Relaxed structures: Fm-3m Ca(100) on P4/mmm CoPt(001)

1 cell of Ca(100) on 2 of CoPt(001), with [01-1] along [110]; the film is strained by −3.8% and −3.8% in the plane and +5.6% along its normal. The learned potential PET-MAD placed the film on the substrate, for up to three pairs of terminations. DFT then relaxed up to 6 Å on each side of the interface, with the rest of the substrate held and the rest of the film rigid, and the same atoms of each slab alone.

The interface (Ca5Co8Pt8), relaxed in r2SCAN+rVV10:
21
Lattice="2.6719 2.6719 0 -2.6719 2.6719 0 0 0 40.32" pbc="T T F"
Co 0 0 6.733
Co 0 2.672 6.733
Pt -1.336 1.336 8.588
Pt 1.336 1.336 8.588
Co 0 0 10.444
Co 0 2.672 10.444
Pt -1.336 1.336 12.3
Pt 1.336 1.336 12.3
Co 0 0 14.155
Co 0 2.672 14.155
Pt -1.337 1.337 16.004
Pt 1.335 1.336 16.002
Co -0.001 2.672 17.845
Co 2.671 2.672 17.87
Pt 1.334 4.007 19.646
Pt 1.334 1.336 19.652
Ca -0.008 2.674 21.882
Ca 2.653 2.675 25.005
Ca -0.022 2.675 27.935
Ca 2.65 2.676 30.829
Ca -0.019 2.677 33.64

The strained slab of Fm-3m Ca(100) alone (Ca5), relaxed in r2SCAN+rVV10:
5
Lattice="2.6719 2.6719 0 -2.6719 2.6719 0 0 0 25.6" pbc="T T F"
Ca -0.025 2.674 7.196
Ca 2.646 2.674 9.961
Ca -0.026 2.674 12.794
Ca 2.646 2.674 15.689
Ca -0.023 2.676 18.5

The interface (Ca5Co8Pt8), relaxed in r2SCAN+rVV10:
21
Lattice="2.6719 2.6719 0 -2.6719 2.6719 0 0 0 40.32" pbc="T T F"
Pt -1.336 1.336 6.837
Pt 1.336 1.336 6.837
Co 0 0 8.692
Co 0 2.672 8.692
Pt -1.336 1.336 10.548
Pt 1.336 1.336 10.548
Co 0 0 12.404
Co 0 2.672 12.404
Pt -1.336 1.336 14.259
Pt 1.336 1.336 14.259
Co -2.671 2.672 16.1
Co 0.001 2.672 16.097
Pt -1.335 1.336 17.916
Pt -1.335 4.008 17.948
Co -2.67 2.672 19.758
Co 0.002 2.671 19.76
Ca -1.325 4.006 22.073
Ca -1.318 1.332 25.051
Ca -1.316 4.003 27.934
Ca -1.316 1.333 30.828
Ca -1.313 4.006 33.639
